Relaxed structures from a DFT study of Al(CH3)3Cl adsorbed on Al/Ir-terminated IrAl(110)

They can include metastable forms and reference structures, such as a clean host or a free molecule. Learned potentials proposed many of the starting structures, and made any amorphous part.

A slab (Al33C3ClH9Ir32), relaxed in rev-vdW-DF2 with the first 32 atoms held:
78
Lattice="10.4141 0 0 -3.4714 9.8185 0 0 0 25" pbc="T T F"
Ir 0.868 1.227 6
Al 3.471 1.227 6
Ir 6.075 1.227 6
Al 8.678 1.227 6
Al 0 3.682 6
Ir 2.603 3.682 6
Al 5.207 3.682 6
Ir 7.81 3.682 6
Ir -0.868 6.136 6
Al 1.736 6.136 6
Ir 4.339 6.136 6
Al 6.943 6.136 6
Al -1.736 8.591 6
Ir 0.868 8.591 6
Al 3.471 8.591 6
Ir 6.075 8.591 6
Al 0 0 8.126
Ir 2.603 0 8.126
Al 5.207 0 8.126
Ir 7.81 0 8.126
Ir -0.868 2.455 8.126
Al 1.736 2.455 8.126
Ir 4.339 2.455 8.126
Al 6.943 2.455 8.126
Al -1.736 4.909 8.126
Ir 0.868 4.909 8.126
Al 3.471 4.909 8.126
Ir 6.075 4.909 8.126
Ir -2.603 7.364 8.126
Al 0 7.364 8.126
Ir 2.603 7.364 8.126
Al 5.207 7.364 8.126
Ir 0.894 1.204 10.205
Ir 6.078 1.23 10.196
Ir 2.595 3.688 10.19
Ir 7.809 3.681 10.186
Ir -0.874 6.137 10.194
Al 6.933 6.135 10.247
Ir 4.289 6.168 10.233
Ir 6.065 8.599 10.198
Al 3.478 1.233 10.266
Al 8.683 1.232 10.261
Al -0.012 3.666 10.257
Al 5.216 3.702 10.254
Al 1.723 6.146 10.314
Al -1.739 8.587 10.297
Ir 0.89 8.578 10.255
Al 3.46 8.591 10.336
Ir 4.352 2.513 12.24
Ir 2.564 0.092 12.322
Ir 7.836 0.058 12.298
Ir 9.52 2.454 12.272
Ir 0.809 4.863 12.267
Ir 6.066 4.953 12.258
Ir 7.77 7.325 12.271
Al 5.25 0.058 12.422
Al 3.445 4.921 12.431
Al -0.084 7.323 12.431
Al 5.194 7.413 12.434
Al -0.004 0.008 12.521
Al 1.695 2.486 12.487
Ir 2.487 7.372 12.523
Al 6.943 2.519 12.553
Al 8.632 4.876 12.564
H 3.864 5.463 14.361
C 3.28 6.418 14.389
Cl 3.394 0.116 14.648
H 3.992 7.088 14.895
Al 1.46 8.077 14.91
H 2.475 6.145 15.098
H -0.929 7.006 15.215
H 0.299 5.736 15.391
C 0.087 6.8 15.589
H 3.542 9.479 15.599
C 2.712 8.99 16.135
H 0.051 6.941 16.685
H 2.181 9.773 16.701
H 3.147 8.294 16.87

A slab (Al33C3ClH9Ir32), relaxed in rev-vdW-DF2 with the first 32 atoms held:
78
Lattice="10.4141 0 0 -3.4714 9.8185 0 0 0 25" pbc="T T F"
Ir 0.868 1.227 6
Al 3.471 1.227 6
Ir 6.075 1.227 6
Al 8.678 1.227 6
Al 0 3.682 6
Ir 2.603 3.682 6
Al 5.207 3.682 6
Ir 7.81 3.682 6
Ir -0.868 6.136 6
Al 1.736 6.136 6
Ir 4.339 6.136 6
Al 6.943 6.136 6
Al -1.736 8.591 6
Ir 0.868 8.591 6
Al 3.471 8.591 6
Ir 6.075 8.591 6
Al 0 0 8.126
Ir 2.603 0 8.126
Al 5.207 0 8.126
Ir 7.81 0 8.126
Ir -0.868 2.455 8.126
Al 1.736 2.455 8.126
Ir 4.339 2.455 8.126
Al 6.943 2.455 8.126
Al -1.736 4.909 8.126
Ir 0.868 4.909 8.126
Al 3.471 4.909 8.126
Ir 6.075 4.909 8.126
Ir -2.603 7.364 8.126
Al 0 7.364 8.126
Ir 2.603 7.364 8.126
Al 5.207 7.364 8.126
Ir 0.866 1.226 10.195
Ir 6.04 1.249 10.206
Ir 2.637 3.656 10.206
Ir 7.789 3.702 10.214
Ir -0.865 6.137 10.192
Ir 4.364 6.122 10.214
Ir 0.868 8.588 10.196
Ir 6.075 8.594 10.191
Al 3.46 1.211 10.308
Al 8.673 1.229 10.274
Al 0.005 3.683 10.268
Al 5.209 3.685 10.327
Al 1.739 6.131 10.275
Al 6.95 6.146 10.297
Al -1.736 8.591 10.255
Al 3.469 8.595 10.267
Ir 7.795 0.002 12.271
Ir -0.867 2.466 12.275
Ir 0.873 4.896 12.273
Ir -2.575 7.405 12.272
Ir 2.618 7.361 12.275
Ir -0.903 9.768 12.283
Ir 4.322 2.432 12.426
Al 6.959 2.431 12.433
Al 3.444 4.911 12.44
Ir 6.103 4.921 12.375
Al 10.391 0.014 12.548
Al 1.716 2.433 12.477
Al -1.692 4.94 12.485
Al 0.021 7.346 12.549
Al 5.222 7.415 12.466
Al 1.722 9.787 12.47
C 4.297 2.39 14.591
H 5.298 2.018 14.899
H 4.052 3.407 14.944
H 3.566 1.704 15.039
Cl 6.112 5.265 14.959
H 7.895 2.241 15.407
Al 5.769 3.473 16.267
C 7.381 2.374 16.372
H 7.168 1.371 16.776
H 8.102 2.856 17.054
H 3.67 4.501 17.354
C 4.508 3.876 17.699
H 4.085 2.955 18.13
H 5.008 4.418 18.517

A slab (Al33C3ClH9Ir32), relaxed in rev-vdW-DF2 with the first 32 atoms held:
78
Lattice="10.4141 0 0 -3.4714 9.8185 0 0 0 25" pbc="T T F"
Ir 0.868 1.227 6
Al 3.471 1.227 6
Ir 6.075 1.227 6
Al 8.678 1.227 6
Al 0 3.682 6
Ir 2.603 3.682 6
Al 5.207 3.682 6
Ir 7.81 3.682 6
Ir -0.868 6.136 6
Al 1.736 6.136 6
Ir 4.339 6.136 6
Al 6.943 6.136 6
Al -1.736 8.591 6
Ir 0.868 8.591 6
Al 3.471 8.591 6
Ir 6.075 8.591 6
Al 0 0 8.126
Ir 2.603 0 8.126
Al 5.207 0 8.126
Ir 7.81 0 8.126
Ir -0.868 2.455 8.126
Al 1.736 2.455 8.126
Ir 4.339 2.455 8.126
Al 6.943 2.455 8.126
Al -1.736 4.909 8.126
Ir 0.868 4.909 8.126
Al 3.471 4.909 8.126
Ir 6.075 4.909 8.126
Ir -2.603 7.364 8.126
Al 0 7.364 8.126
Ir 2.603 7.364 8.126
Al 5.207 7.364 8.126
Ir 0.889 1.207 10.213
Ir 6.04 1.254 10.207
Ir 2.638 3.66 10.205
Ir 7.812 3.683 10.196
Ir -0.868 6.134 10.191
Ir 4.339 6.14 10.196
Ir 0.842 8.606 10.215
Ir 6.072 8.591 10.192
Al 3.469 1.224 10.328
Al 8.672 1.227 10.267
Al 0.005 3.68 10.274
Al 5.218 3.698 10.308
Al 1.737 6.133 10.266
Al 6.942 6.137 10.255
Al -1.744 8.581 10.297
Al 3.467 8.597 10.275
Ir 7.805 0.013 12.273
Ir 9.544 2.443 12.274
Ir 0.884 4.907 12.27
Ir 6.11 4.96 12.284
Ir 7.781 7.322 12.272
Ir 2.588 7.367 12.275
Al 1.719 2.478 12.429
Ir 4.357 2.476 12.428
Ir -0.898 9.807 12.376
Al 1.763 9.817 12.443
Al 6.961 2.476 12.48
Al -1.713 4.896 12.547
Al 3.485 4.941 12.469
Al -0.015 7.313 12.465
Al 5.185 7.382 12.549
Al 6.898 9.787 12.484
C 4.351 2.539 14.592
H 3.35 2.918 14.892
H 4.59 1.525 14.958
H 5.08 3.226 15.043
Cl -0.896 9.46 14.961
H 0.691 2.613 15.306
Al 2.836 1.463 16.245
C 1.199 2.529 16.28
H 1.38 3.552 16.647
H 0.482 2.054 16.973
H 4.918 0.515 17.436
C 4.051 1.123 17.732
H 4.429 2.064 18.16
H 3.53 0.585 18.54
